Relaxed structures from a DFT study of CHCC adsorbed on Co/Si-terminated CoSi2(110)

They can include metastable forms and reference structures, such as a clean host or a free molecule. Learned potentials proposed many of the starting structures, and made any amorphous part.

A slab (C3Co30HSi60), relaxed in rev-vdW-DF2 with the first 54 atoms held:
94
Lattice="11.3475 0 0 -3.7825 10.6985 0 0 0 22.5" pbc="T T F"
Co 0 0 6
Si 6.935 0.446 6
Si 9.456 1.337 6
Co 5.043 1.783 6
Si 0.63 2.229 6
Si 3.152 3.12 6
Co -1.261 3.566 6
Si 5.674 4.012 6
Si 8.195 4.904 6
Co 3.783 5.349 6
Si -0.63 5.795 6
Si 1.891 6.687 6
Co -2.522 7.132 6
Si 4.413 7.578 6
Si 6.935 8.47 6
Co 2.522 8.915 6
Si -1.891 9.361 6
Si 0.63 10.253 6
Si 1.261 0.446 7.891
Co 8.195 0.892 7.891
Si 3.783 1.337 7.891
Si 6.304 2.229 7.891
Co 1.891 2.675 7.891
Si 8.826 3.12 7.891
Si 0 4.012 7.891
Co 6.935 4.458 7.891
Si 2.522 4.904 7.891
Si 5.043 5.795 7.891
Co 0.63 6.241 7.891
Si 7.565 6.687 7.891
Si -1.261 7.578 7.891
Co 5.674 8.024 7.891
Si 1.261 8.47 7.891
Si 3.782 9.361 7.891
Co -0.63 9.807 7.891
Si 6.304 10.253 7.891
Co 0 0 9.783
Si 6.935 0.446 9.783
Si 9.456 1.337 9.783
Co 5.043 1.783 9.783
Si 0.63 2.229 9.783
Si 3.152 3.12 9.783
Co -1.261 3.566 9.783
Si 5.674 4.012 9.783
Si 8.195 4.904 9.783
Co 3.783 5.349 9.783
Si -0.63 5.795 9.783
Si 1.891 6.687 9.783
Co -2.522 7.132 9.783
Si 4.413 7.578 9.783
Si 6.935 8.47 9.783
Co 2.522 8.915 9.783
Si -1.891 9.361 9.783
Si 0.63 10.253 9.783
Co 1.92 2.699 11.62
Co 0.581 6.264 11.606
Co 5.689 7.989 11.646
Co -0.615 9.816 11.61
Si 1.273 0.459 11.687
Co 8.201 0.863 11.682
Si 3.789 1.345 11.687
Si 6.316 2.212 11.663
Si 8.84 3.092 11.664
Si 0.027 4.026 11.651
Si 2.503 4.954 11.704
Si 5.009 5.8 11.676
Si 7.598 6.708 11.729
Si -1.301 7.601 11.732
Si 1.273 8.474 11.697
Si 3.775 9.337 11.683
Si 6.343 10.246 11.696
Co 6.945 4.469 11.785
Si 6.853 0.424 13.511
Si 9.555 1.373 13.477
Co 5.019 1.805 13.535
Si 0.705 2.235 13.546
Co -1.174 3.568 13.488
Si 5.541 4.009 13.521
Si 8.371 4.906 13.527
Si -1.789 9.41 13.546
Si 0.629 10.234 13.541
Co 0.058 0.002 13.582
Si 3.111 3.18 13.563
Co 3.699 5.53 13.629
Si -0.6 5.845 13.593
Si 1.722 6.685 13.564
Si 4.509 7.709 13.607
Si 6.861 8.551 13.55
Co 2.542 8.866 13.576
Co 8.767 7.255 13.674
C 5.275 5.593 14.672
C 7.834 5.981 15.022
C 6.464 5.87 15.052
H 8.422 5.912 15.946

A slab (C3Co30HSi60), relaxed in rev-vdW-DF2 with the first 54 atoms held:
94
Lattice="11.3475 0 0 -3.7825 10.6985 0 0 0 22.5" pbc="T T F"
Co 0 0 6
Si 6.935 0.446 6
Si 9.456 1.337 6
Co 5.043 1.783 6
Si 0.63 2.229 6
Si 3.152 3.12 6
Co -1.261 3.566 6
Si 5.674 4.012 6
Si 8.195 4.904 6
Co 3.783 5.349 6
Si -0.63 5.795 6
Si 1.891 6.687 6
Co -2.522 7.132 6
Si 4.413 7.578 6
Si 6.935 8.47 6
Co 2.522 8.915 6
Si -1.891 9.361 6
Si 0.63 10.253 6
Si 1.261 0.446 7.891
Co 8.195 0.892 7.891
Si 3.783 1.337 7.891
Si 6.304 2.229 7.891
Co 1.891 2.675 7.891
Si 8.826 3.12 7.891
Si 0 4.012 7.891
Co 6.935 4.458 7.891
Si 2.522 4.904 7.891
Si 5.043 5.795 7.891
Co 0.63 6.241 7.891
Si 7.565 6.687 7.891
Si -1.261 7.578 7.891
Co 5.674 8.024 7.891
Si 1.261 8.47 7.891
Si 3.782 9.361 7.891
Co -0.63 9.807 7.891
Si 6.304 10.253 7.891
Co 0 0 9.783
Si 6.935 0.446 9.783
Si 9.456 1.337 9.783
Co 5.043 1.783 9.783
Si 0.63 2.229 9.783
Si 3.152 3.12 9.783
Co -1.261 3.566 9.783
Si 5.674 4.012 9.783
Si 8.195 4.904 9.783
Co 3.783 5.349 9.783
Si -0.63 5.795 9.783
Si 1.891 6.687 9.783
Co -2.522 7.132 9.783
Si 4.413 7.578 9.783
Si 6.935 8.47 9.783
Co 2.522 8.915 9.783
Si -1.891 9.361 9.783
Si 0.63 10.253 9.783
Co 8.195 0.897 11.601
Co 6.939 4.455 11.642
Co 5.662 8.023 11.596
Si 1.248 0.416 11.667
Si 3.801 1.323 11.664
Si 6.305 2.237 11.687
Co 1.905 2.686 11.719
Si 8.842 3.122 11.729
Si -0.03 4.002 11.711
Si 2.551 4.906 11.68
Si 5.032 5.792 11.715
Si 7.547 6.68 11.672
Si -1.283 7.594 11.67
Si 1.265 8.494 11.665
Si 3.779 9.37 11.687
Co -0.629 9.81 11.672
Si 6.297 10.249 11.685
Co 0.606 6.218 11.758
Si 0.544 2.101 13.399
Si 1.981 6.798 13.408
Si 6.968 0.497 13.533
Co 5.048 1.802 13.539
Co 8.775 7.131 13.517
Si 4.488 7.621 13.546
Si 6.869 8.428 13.539
Si -1.947 9.334 13.504
Si 0.681 10.279 13.518
Si 9.369 1.298 13.552
Si 3.195 3.084 13.59
Si 5.701 4.041 13.575
Si 8.151 4.88 13.589
Si -0.741 5.822 13.575
Co 2.548 8.946 13.562
Co 7.525 10.659 13.566
Co -1.223 3.481 13.666
Co 3.759 5.429 13.654
C 2.403 4.422 14.67
C 1.177 4.52 15.022
C -0.18 4.711 15.032
H -0.736 4.765 15.975

A slab (C3Co30HSi60), relaxed in rev-vdW-DF2 with the first 54 atoms held:
94
Lattice="11.3475 0 0 -3.7825 10.6985 0 0 0 22.5" pbc="T T F"
Co 0 0 6
Si 6.935 0.446 6
Si 9.456 1.337 6
Co 5.043 1.783 6
Si 0.63 2.229 6
Si 3.152 3.12 6
Co -1.261 3.566 6
Si 5.674 4.012 6
Si 8.195 4.904 6
Co 3.783 5.349 6
Si -0.63 5.795 6
Si 1.891 6.687 6
Co -2.522 7.132 6
Si 4.413 7.578 6
Si 6.935 8.47 6
Co 2.522 8.915 6
Si -1.891 9.361 6
Si 0.63 10.253 6
Si 1.261 0.446 7.891
Co 8.195 0.892 7.891
Si 3.783 1.337 7.891
Si 6.304 2.229 7.891
Co 1.891 2.675 7.891
Si 8.826 3.12 7.891
Si 0 4.012 7.891
Co 6.935 4.458 7.891
Si 2.522 4.904 7.891
Si 5.043 5.795 7.891
Co 0.63 6.241 7.891
Si 7.565 6.687 7.891
Si -1.261 7.578 7.891
Co 5.674 8.024 7.891
Si 1.261 8.47 7.891
Si 3.782 9.361 7.891
Co -0.63 9.807 7.891
Si 6.304 10.253 7.891
Co 0 0 9.783
Si 6.935 0.446 9.783
Si 9.456 1.337 9.783
Co 5.043 1.783 9.783
Si 0.63 2.229 9.783
Si 3.152 3.12 9.783
Co -1.261 3.566 9.783
Si 5.674 4.012 9.783
Si 8.195 4.904 9.783
Co 3.783 5.349 9.783
Si -0.63 5.795 9.783
Si 1.891 6.687 9.783
Co -2.522 7.132 9.783
Si 4.413 7.578 9.783
Si 6.935 8.47 9.783
Co 2.522 8.915 9.783
Si -1.891 9.361 9.783
Si 0.63 10.253 9.783
Co 1.904 2.676 11.595
Co 0.626 6.244 11.642
Co -0.631 9.801 11.601
Si 1.268 0.45 11.685
Co 8.194 0.888 11.673
Si 3.785 1.328 11.687
Si 6.3 2.204 11.665
Si 8.848 3.104 11.671
Si 0.018 4.019 11.673
Si 2.533 4.907 11.715
Si 5.014 5.792 11.68
Si 7.595 6.697 11.712
Si -1.278 7.576 11.729
Co 5.66 8.013 11.72
Si 1.259 8.462 11.687
Si 3.764 9.375 11.664
Si 6.317 10.282 11.668
Co 6.96 4.48 11.758
Si 5.584 3.9 13.408
Si 7.021 8.597 13.402
Si 6.885 0.419 13.519
Si 9.512 1.364 13.504
Si 0.698 2.271 13.539
Si 3.077 3.077 13.546
Co -1.209 3.566 13.518
Co 2.517 8.896 13.539
Si 0.597 10.201 13.532
Co 0.04 0.039 13.567
Co 5.017 1.752 13.562
Si 8.307 4.876 13.576
Si -0.585 5.818 13.588
Si 1.865 6.657 13.574
Si 4.37 7.615 13.591
Si -1.803 9.401 13.552
Co 3.806 5.269 13.654
Co 8.787 7.217 13.667
C 5.163 6.276 14.669
C 7.744 5.986 15.034
C 6.388 6.177 15.023
H 8.302 5.931 15.977

A slab (C3Co30HSi60), relaxed in rev-vdW-DF2 with the first 54 atoms held:
94
Lattice="11.3475 0 0 -3.7825 10.6985 0 0 0 22.5" pbc="T T F"
Co 0 0 6
Si 6.935 0.446 6
Si 9.456 1.337 6
Co 5.043 1.783 6
Si 0.63 2.229 6
Si 3.152 3.12 6
Co -1.261 3.566 6
Si 5.674 4.012 6
Si 8.195 4.904 6
Co 3.783 5.349 6
Si -0.63 5.795 6
Si 1.891 6.687 6
Co -2.522 7.132 6
Si 4.413 7.578 6
Si 6.935 8.47 6
Co 2.522 8.915 6
Si -1.891 9.361 6
Si 0.63 10.253 6
Si 1.261 0.446 7.891
Co 8.195 0.892 7.891
Si 3.783 1.337 7.891
Si 6.304 2.229 7.891
Co 1.891 2.675 7.891
Si 8.826 3.12 7.891
Si 0 4.012 7.891
Co 6.935 4.458 7.891
Si 2.522 4.904 7.891
Si 5.043 5.795 7.891
Co 0.63 6.241 7.891
Si 7.565 6.687 7.891
Si -1.261 7.578 7.891
Co 5.674 8.024 7.891
Si 1.261 8.47 7.891
Si 3.782 9.361 7.891
Co -0.63 9.807 7.891
Si 6.304 10.253 7.891
Co 0 0 9.783
Si 6.935 0.446 9.783
Si 9.456 1.337 9.783
Co 5.043 1.783 9.783
Si 0.63 2.229 9.783
Si 3.152 3.12 9.783
Co -1.261 3.566 9.783
Si 5.674 4.012 9.783
Si 8.195 4.904 9.783
Co 3.783 5.349 9.783
Si -0.63 5.795 9.783
Si 1.891 6.687 9.783
Co -2.522 7.132 9.783
Si 4.413 7.578 9.783
Si 6.935 8.47 9.783
Co 2.522 8.915 9.783
Si -1.891 9.361 9.783
Si 0.63 10.253 9.783
Co 1.933 2.687 11.615
Co 0.597 6.221 11.582
Co 5.732 8.056 11.615
Co -0.605 9.818 11.638
Si 1.285 0.469 11.7
Co 8.15 0.866 11.691
Si 3.823 1.342 11.735
Si 6.299 2.238 11.663
Si 8.815 3.09 11.709
Si 0.016 3.982 11.672
Co 6.888 4.471 11.737
Si 2.511 4.925 11.691
Si 5.031 5.874 11.653
Si 7.591 6.705 11.699
Si -1.266 7.595 11.695
Si 1.249 8.438 11.678
Si 3.815 9.3 11.658
Si 6.323 10.297 11.739
Si 6.905 0.121 13.528
Co -1.187 3.537 13.526
Si 8.315 4.927 13.463
Co 3.704 5.594 13.546
Co 2.596 8.588 13.511
Co 0.038 0.101 13.58
Si 9.364 1.342 13.633
Co 5.147 1.761 13.577
Si 0.8 2.304 13.604
Si 3.154 3.204 13.56
Si 5.504 4.187 13.584
Si -0.631 5.791 13.57
Si 1.61 6.538 13.645
Co -2.498 7.174 13.56
Si 4.684 7.667 13.649
Si 6.975 8.538 13.556
Si -1.821 9.432 13.579
Si 0.688 10.154 13.591
C 6.234 3.032 14.807
C 7.926 0.963 14.939
C 6.934 1.989 14.974
H 8.185 0.446 15.871

A slab (C3Co30HSi60), relaxed in rev-vdW-DF2 with the first 54 atoms held:
94
Lattice="11.3475 0 0 -3.7825 10.6985 0 0 0 22.5" pbc="T T F"
Co 0 0 6
Si 6.935 0.446 6
Si 9.456 1.337 6
Co 5.043 1.783 6
Si 0.63 2.229 6
Si 3.152 3.12 6
Co -1.261 3.566 6
Si 5.674 4.012 6
Si 8.195 4.904 6
Co 3.783 5.349 6
Si -0.63 5.795 6
Si 1.891 6.687 6
Co -2.522 7.132 6
Si 4.413 7.578 6
Si 6.935 8.47 6
Co 2.522 8.915 6
Si -1.891 9.361 6
Si 0.63 10.253 6
Si 1.261 0.446 7.891
Co 8.195 0.892 7.891
Si 3.783 1.337 7.891
Si 6.304 2.229 7.891
Co 1.891 2.675 7.891
Si 8.826 3.12 7.891
Si 0 4.012 7.891
Co 6.935 4.458 7.891
Si 2.522 4.904 7.891
Si 5.043 5.795 7.891
Co 0.63 6.241 7.891
Si 7.565 6.687 7.891
Si -1.261 7.578 7.891
Co 5.674 8.024 7.891
Si 1.261 8.47 7.891
Si 3.782 9.361 7.891
Co -0.63 9.807 7.891
Si 6.304 10.253 7.891
Co 0 0 9.783
Si 6.935 0.446 9.783
Si 9.456 1.337 9.783
Co 5.043 1.783 9.783
Si 0.63 2.229 9.783
Si 3.152 3.12 9.783
Co -1.261 3.566 9.783
Si 5.674 4.012 9.783
Si 8.195 4.904 9.783
Co 3.783 5.349 9.783
Si -0.63 5.795 9.783
Si 1.891 6.687 9.783
Co -2.522 7.132 9.783
Si 4.413 7.578 9.783
Si 6.935 8.47 9.783
Co 2.522 8.915 9.783
Si -1.891 9.361 9.783
Si 0.63 10.253 9.783
Co 8.166 0.866 11.612
Co 6.958 4.48 11.617
Co 5.674 8.02 11.604
Si 1.236 0.462 11.665
Si 3.793 1.361 11.665
Si 6.311 2.245 11.68
Co 1.894 2.674 11.684
Si 8.805 3.095 11.666
Si -0.015 3.987 11.672
Si 2.54 4.887 11.663
Si 5.051 5.79 11.685
Si 7.584 6.708 11.733
Si -1.29 7.576 11.712
Si 1.286 8.479 11.682
Si 3.768 9.334 11.721
Co -0.606 9.812 11.721
Si 6.292 10.253 11.683
Co 0.592 6.239 11.76
Si 2.027 6.643 13.414
Si -2.033 9.42 13.409
Co 5.075 1.778 13.537
Si 0.541 2.214 13.483
Si 3.236 3.136 13.498
Co 10.027 3.53 13.518
Si 5.752 4.011 13.548
Co 11.293 0.012 13.56
Si 6.968 0.419 13.564
Si 9.358 1.31 13.551
Si 8.143 4.912 13.583
Co 3.823 5.34 13.559
Si -0.706 5.703 13.579
Si 4.503 7.588 13.552
Si 6.85 8.456 13.551
Si 0.651 10.31 13.594
Co -2.541 7.236 13.665
Co 2.553 8.822 13.658
C 0.864 8.773 14.676
C -0.962 6.924 15.036
C -0.029 7.926 15.025
H -1.359 6.53 15.98
